Relaxed structures from a DFT study of Al at the coincidence interface of Cu(111) with N-terminated TiN(111)

They can include metastable forms and reference structures, such as a clean host or a free molecule. Learned potentials proposed many of the starting structures, and made any amorphous part.

A slab (AlCu83N36Ti27), relaxed in r2SCAN with the first 30 atoms held:
147
Lattice="7.5849 4.3791 0 -7.5849 4.3791 0 0 0 34.14" pbc="T T F"
Ti -0.851 1.46 12.562
Ti -3.37 2.925 12.562
Ti 1.687 2.925 12.562
Ti -5.908 4.39 12.562
Ti -0.851 4.39 12.562
Ti 4.206 4.39 12.562
Ti -3.38 5.839 12.562
Ti 1.677 5.839 12.562
Ti -0.842 7.304 12.562
N -5.062 2.925 13.506
N -0.005 2.925 13.506
N 5.052 2.925 13.506
N -0.005 0.006 13.638
N -2.534 1.465 13.649
N 2.523 1.465 13.649
N -2.534 4.385 13.638
N 2.523 4.385 13.638
N -0.005 5.844 13.649
Cu -1.256 0.756 15.253
Cu -2.558 2.927 15.253
Cu 2.499 2.927 15.253
Cu -6.316 5.093 15.253
Cu -3.784 5.134 15.253
Cu -1.259 5.093 15.253
Cu 1.273 5.135 15.253
Cu 3.798 5.093 15.253
Cu -0.029 7.306 15.253
Cu -5.062 2.925 15.401
Cu -0.005 2.925 15.401
Cu 5.052 2.925 15.401
Al 1.681 2.925 5.504
N 2.479 1.542 6.413
N 0.084 2.925 6.414
N 2.479 4.308 6.413
N 0.008 0.027 6.533
N -2.534 1.465 6.46
N -5.062 2.925 6.462
N 5.026 2.925 6.533
N -2.534 4.385 6.46
N 0.008 5.822 6.533
Ti -1.692 2.925 7.276
Ti -4.218 4.384 7.278
Ti 5.892 4.388 7.338
Ti -1.693 5.84 7.338
Ti 3.366 5.845 7.277
Ti 0.842 7.304 7.338
Ti 0.797 1.395 7.518
Ti 3.447 2.924 7.519
Ti 0.797 4.455 7.518
N -0.854 1.477 8.794
N -3.374 2.925 8.757
N -5.892 4.387 8.795
N -0.854 4.374 8.794
N 4.201 4.397 8.794
N -3.384 5.832 8.794
N 1.693 5.842 8.795
N -0.847 7.305 8.829
N 1.682 2.925 8.862
Ti 2.522 1.466 10.037
Ti -0.003 2.925 10.036
Ti 5.066 2.924 10.022
Ti -2.53 4.39 9.976
Ti 2.522 4.383 10.036
Ti 7.573 4.371 10.022
Ti 5.055 5.838 9.976
Ti -0.012 5.857 10.023
Ti 2.516 7.304 9.978
N 0.837 1.463 11.243
N -1.695 2.924 11.23
N 3.369 2.924 11.243
N -4.216 4.379 11.23
N 0.836 4.387 11.243
N 5.892 4.388 11.243
N -1.693 5.84 11.244
N 3.37 5.849 11.23
N 0.843 7.303 11.243
Cu -0.006 0.005 17.307
Cu -2.533 4.384 17.306
Cu 2.523 4.384 17.307
Cu -1.283 2.195 17.352
Cu 1.264 2.184 17.354
Cu 3.775 2.195 17.354
Cu -5.055 4.396 17.353
Cu 0.002 4.395 17.353
Cu 5.058 4.395 17.354
Cu -1.264 6.563 17.353
Cu 1.246 6.575 17.352
Cu 3.792 6.563 17.353
Cu -2.536 1.465 19.422
Cu -0.008 1.46 19.407
Cu 2.523 1.466 19.425
Cu -6.33 3.659 19.406
Cu -3.792 3.657 19.407
Cu -1.272 3.657 19.407
Cu 1.264 3.655 19.41
Cu 3.783 3.657 19.41
Cu 6.319 3.655 19.407
Cu -2.535 5.839 19.408
Cu -0.004 5.844 19.422
Cu 2.521 5.839 19.408
Cu -1.27 0.734 21.475
Cu 1.258 0.738 21.48
Cu -5.06 2.929 21.466
Cu -2.532 2.926 21.476
Cu -0.002 2.924 21.471
Cu 2.525 2.926 21.486
Cu 5.052 2.924 21.472
Cu -3.794 5.116 21.481
Cu -1.266 5.113 21.475
Cu 1.263 5.115 21.481
Cu 3.786 5.114 21.481
Cu -0.004 7.306 21.476
Cu -0.007 0.008 23.538
Cu -3.799 2.2 23.537
Cu -1.267 2.193 23.536
Cu -5.059 4.394 23.541
Cu -2.527 4.387 23.539
Cu 0.005 4.381 23.541
Cu 5.048 4.382 23.541
Cu -1.267 6.572 23.537
Cu 1.265 6.578 23.537
Cu 1.264 2.198 23.551
Cu 3.789 2.198 23.552
Cu 2.526 4.383 23.553
Cu -2.53 1.464 25.586
Cu 0.007 1.472 25.598
Cu 2.527 1.491 25.637
Cu 1.283 3.645 25.638
Cu 3.771 3.645 25.636
Cu -6.321 3.659 25.588
Cu -3.797 3.658 25.588
Cu -1.263 3.657 25.588
Cu 6.316 3.658 25.587
Cu -0.002 5.843 25.587
Cu 2.526 5.836 25.598
Cu -2.539 5.85 25.598
Cu -1.27 0.734 27.634
Cu -5.06 2.929 27.637
Cu -2.531 2.925 27.642
Cu -0.027 2.924 27.608
Cu -6.337 5.095 27.608
Cu -3.783 5.095 27.61
Cu -1.265 5.113 27.637
Cu 1.25 5.137 27.61
Cu 3.799 5.137 27.607
Cu -2.508 7.303 27.608
Cu -0.004 7.305 27.642

A slab (AlCu83N36Ti27), relaxed in r2SCAN with the first 30 atoms held:
147
Lattice="7.5849 4.3791 0 -7.5849 4.3791 0 0 0 34.14" pbc="T T F"
Ti -0.851 1.46 12.562
Ti -3.37 2.925 12.562
Ti 1.687 2.925 12.562
Ti -5.908 4.39 12.562
Ti -0.851 4.39 12.562
Ti 4.206 4.39 12.562
Ti -3.38 5.839 12.562
Ti 1.677 5.839 12.562
Ti -0.842 7.304 12.562
N -5.062 2.925 13.506
N -0.005 2.925 13.506
N 5.052 2.925 13.506
N -0.005 0.006 13.638
N -2.534 1.465 13.649
N 2.523 1.465 13.649
N -2.534 4.385 13.638
N 2.523 4.385 13.638
N -0.005 5.844 13.649
Cu -1.256 0.756 15.253
Cu -2.558 2.927 15.253
Cu 2.499 2.927 15.253
Cu -6.316 5.093 15.253
Cu -3.784 5.134 15.253
Cu -1.259 5.093 15.253
Cu 1.273 5.135 15.253
Cu 3.798 5.093 15.253
Cu -0.029 7.306 15.253
Cu -5.062 2.925 15.401
Cu -0.005 2.925 15.401
Cu 5.052 2.925 15.401
N -0.005 0.006 6.5
N -2.534 1.465 6.5
N 2.523 1.465 6.5
N -5.062 2.925 6.5
N -0.005 2.925 6.501
N 5.051 2.925 6.5
N -2.534 4.385 6.5
N 2.523 4.385 6.5
N -0.005 5.844 6.5
Ti 0.837 1.465 7.308
Ti -1.691 2.925 7.308
Ti 3.366 2.925 7.308
Ti -4.219 4.385 7.308
Ti 0.838 4.385 7.308
Ti 5.894 4.385 7.308
Ti -1.691 5.845 7.308
Ti 3.366 5.845 7.308
Ti 0.838 7.304 7.307
N -0.848 1.464 8.845
N -3.375 2.925 8.845
N 1.681 2.925 8.845
N -5.905 4.385 8.845
N -0.848 4.385 8.845
N 4.209 4.385 8.845
N -3.376 5.843 8.845
N 1.68 5.844 8.845
N -0.847 7.304 8.845
Ti -0.004 0.004 9.991
Ti -2.533 1.464 9.991
Ti 2.524 1.464 9.991
Ti -5.061 2.924 9.992
Ti -0.005 2.924 9.992
Ti 5.052 2.924 9.992
Ti -2.533 4.383 9.991
Ti 2.524 4.383 9.991
Ti -0.004 5.843 9.991
N 0.838 1.465 11.236
N -1.69 2.924 11.236
N 3.366 2.924 11.236
N -4.219 4.384 11.236
N 0.838 4.384 11.236
N 5.894 4.384 11.236
N -1.69 5.844 11.236
N 3.367 5.844 11.236
N 0.838 7.303 11.236
Cu -0.002 0.009 17.308
Cu -2.53 4.389 17.308
Cu 2.526 4.389 17.307
Cu -3.789 2.188 17.354
Cu -1.279 2.2 17.354
Cu 1.268 2.188 17.354
Cu 3.777 2.2 17.354
Cu -5.052 4.399 17.354
Cu 0.005 4.4 17.353
Cu 5.061 4.4 17.353
Cu -1.261 6.567 17.355
Cu 1.249 6.579 17.354
Cu -2.526 1.474 19.423
Cu 0 1.469 19.408
Cu 2.528 1.473 19.422
Cu -6.323 3.664 19.408
Cu -3.786 3.664 19.407
Cu -1.266 3.666 19.407
Cu 1.27 3.665 19.404
Cu 3.79 3.667 19.408
Cu 6.326 3.665 19.407
Cu -2.53 5.849 19.408
Cu 2.529 5.847 19.408
Cu 0 5.852 19.422
Cu -1.255 0.748 21.481
Cu 1.269 0.743 21.479
Cu -5.049 2.935 21.472
Cu -2.521 2.941 21.481
Cu 0.007 2.939 21.469
Cu 2.534 2.939 21.477
Cu 5.061 2.94 21.472
Cu -3.789 5.128 21.48
Cu -1.263 5.129 21.479
Cu 1.271 5.126 21.478
Cu 3.801 5.129 21.48
Cu 0.005 7.315 21.48
Cu 0.003 0.011 23.548
Cu -3.785 2.21 23.546
Cu -1.261 2.207 23.545
Cu 1.266 2.199 23.54
Cu 3.796 2.207 23.544
Cu -5.054 4.39 23.546
Cu -2.531 4.4 23.548
Cu -0.005 4.4 23.54
Cu 2.538 4.401 23.541
Cu 5.064 4.4 23.546
Cu -1.268 6.59 23.546
Cu 1.267 6.588 23.544
Cu -2.523 1.48 25.613
Cu 0 1.469 25.614
Cu 2.541 1.471 25.612
Cu -6.314 3.671 25.614
Cu -3.787 3.671 25.612
Cu -1.271 3.67 25.615
Al 1.27 3.669 25.633
Cu 3.812 3.67 25.614
Cu 6.327 3.669 25.612
Cu -2.521 5.86 25.614
Cu 0.001 5.87 25.612
Cu 2.541 5.871 25.613
Cu -1.264 0.749 27.659
Cu 1.272 0.755 27.664
Cu -5.051 2.948 27.659
Cu -2.527 2.937 27.659
Cu 0.001 2.938 27.69
Cu 2.541 2.938 27.689
Cu 5.069 2.937 27.659
Cu -3.779 5.128 27.659
Cu -1.254 5.13 27.664
Cu 1.271 5.138 27.689
Cu 3.796 5.129 27.664
Cu 0.008 7.328 27.659
